Relaxed surfaces of OsRh5P3 (I-4m2)

Miller indices refer to the conventional cell with roughly a = 3.9 Å, c = 16.5 Å. A slab's termination, or an adsorbate's site, needn't be the most stable one. Unless it was free, the lattice is the bulk crystal's, which may come from another functional.

A (103) slab (3 Os, 9 P and 15 Rh atoms), relaxed in RPBE with the first 15 atoms held:
27
Lattice="3.9486 0 0 -1.9743 10.2538 0 0 0 22.4649" pbc="T T F"
Rh 0 2.282 6.028
Os 1.975 5.701 6.029
Rh 0 9.088 5.999
P 0 6.806 6.717
P 1.975 3.441 6.804
P 1.975 10.247 6.777
Rh 1.974 1.104 7.568
Rh 0 4.564 7.578
Rh 1.974 7.99 7.597
Rh 0 0.009 9.186
Os 1.974 3.411 9.174
Rh 0 6.813 9.163
P 1.974 1.163 10.002
P 0 4.519 9.958
P 1.974 7.968 9.98
Rh 0 9.086 10.748
Rh 0 2.265 10.78
Rh 1.975 5.712 10.778
Os 1.974 1.116 12.396
Rh 0 4.54 12.364
Rh 1.974 7.986 12.37
P 0 2.213 13.176
P 1.974 5.692 13.161
P 0 9.143 13.176
Rh 1.974 3.436 13.939
Rh 0 6.835 13.904
Rh 1.974 10.206 14.012

A (103) slab with N added as an adsorbate (1 N, 6 Os, 18 P and 30 Rh atoms), relaxed in RPBE with the first 30 atoms held:
55
Lattice="7.8972 0 0 -1.9743 10.2538 0 0 0 22.4649" pbc="T T F"
Rh 1.974 10.21 5.945
Rh 5.923 10.21 5.945
Rh 1.974 3.436 6.017
Rh 5.922 3.436 6.017
Rh 0 6.836 6.05
Rh 3.948 6.836 6.05
P 0 2.215 6.783
P 3.948 2.215 6.783
P 1.974 5.692 6.788
P 5.923 5.692 6.788
P 0 9.146 6.775
P 3.948 9.146 6.775
Os 1.974 1.12 7.564
Os 5.923 1.12 7.564
Rh 0 4.54 7.592
Rh 3.949 4.54 7.592
Rh 1.974 7.987 7.584
Rh 5.923 7.987 7.584
Rh 0 2.271 9.179
Rh 3.949 2.271 9.179
Rh 1.974 5.711 9.163
Rh 5.923 5.711 9.163
Rh 0 9.085 9.194
Rh 3.949 9.085 9.194
P 1.974 1.163 9.963
P 5.923 1.163 9.963
P 0 4.519 10.007
P 3.949 4.519 10.007
P 1.974 7.968 9.985
P 5.923 7.968 9.985
Rh 7.896 0.003 10.752
Os 1.974 3.435 10.76
Os 5.923 3.438 10.781
Rh 0.022 6.806 10.802
Rh 3.926 6.807 10.801
Rh 1.975 10.231 10.767
Rh 5.921 8.004 12.331
Rh 1.983 1.088 12.357
Rh 5.913 1.115 12.36
Rh 0.01 4.552 12.446
Rh 3.937 4.553 12.446
Rh 1.975 7.987 12.44
P 1.975 3.342 13.111
P 7.89 0.009 13.152
P 5.923 3.423 13.184
P -0.06 6.854 13.2
P 4.008 6.852 13.199
P 1.981 10.251 13.195
Rh -0.001 2.233 13.925
Rh 3.948 2.235 13.932
Os 5.922 5.726 13.924
Rh -0.047 9.118 13.947
Os 1.973 5.695 13.987
Rh 3.992 9.12 13.951
N 1.972 5.669 15.648

A (103) slab with O added as an adsorbate (1 O, 6 Os, 18 P and 30 Rh atoms), relaxed in RPBE with the first 30 atoms held:
55
Lattice="7.8972 0 0 -1.9743 10.2538 0 0 0 22.4649" pbc="T T F"
Rh 1.974 10.21 5.945
Rh 5.923 10.21 5.945
Rh 1.974 3.436 6.017
Rh 5.922 3.436 6.017
Rh 0 6.836 6.05
Rh 3.948 6.836 6.05
P 0 2.215 6.783
P 3.948 2.215 6.783
P 1.974 5.692 6.788
P 5.923 5.692 6.788
P 0 9.146 6.775
P 3.948 9.146 6.775
Os 1.974 1.12 7.564
Os 5.923 1.12 7.564
Rh 0 4.54 7.592
Rh 3.949 4.54 7.592
Rh 1.974 7.987 7.584
Rh 5.923 7.987 7.584
Rh 0 2.271 9.179
Rh 3.949 2.271 9.179
Rh 1.974 5.711 9.163
Rh 5.923 5.711 9.163
Rh 0 9.085 9.194
Rh 3.949 9.085 9.194
P 1.974 1.163 9.963
P 5.923 1.163 9.963
P 0 4.519 10.007
P 3.949 4.519 10.007
P 1.974 7.968 9.985
P 5.923 7.968 9.985
Os 1.974 3.431 10.75
Rh 7.895 0 10.752
Os 5.923 3.445 10.799
Rh 0.018 6.809 10.797
Rh 3.93 6.81 10.795
Rh 1.975 10.225 10.776
Rh 5.921 8.002 12.339
Rh 1.979 1.09 12.359
Rh 5.917 1.11 12.359
Rh 0.038 4.57 12.441
Rh 3.91 4.573 12.439
Rh 1.975 7.96 12.433
P 1.976 3.353 13.109
P 7.892 0.008 13.154
P 5.922 3.432 13.18
P -0.052 6.845 13.198
P 4 6.846 13.198
P 1.98 10.253 13.191
Rh -0.005 2.245 13.918
Rh 3.952 2.249 13.922
Os 5.922 5.712 13.916
Rh -0.031 9.111 13.946
Rh 3.977 9.116 13.948
Os 1.974 5.705 13.996
O 1.972 5.677 15.711
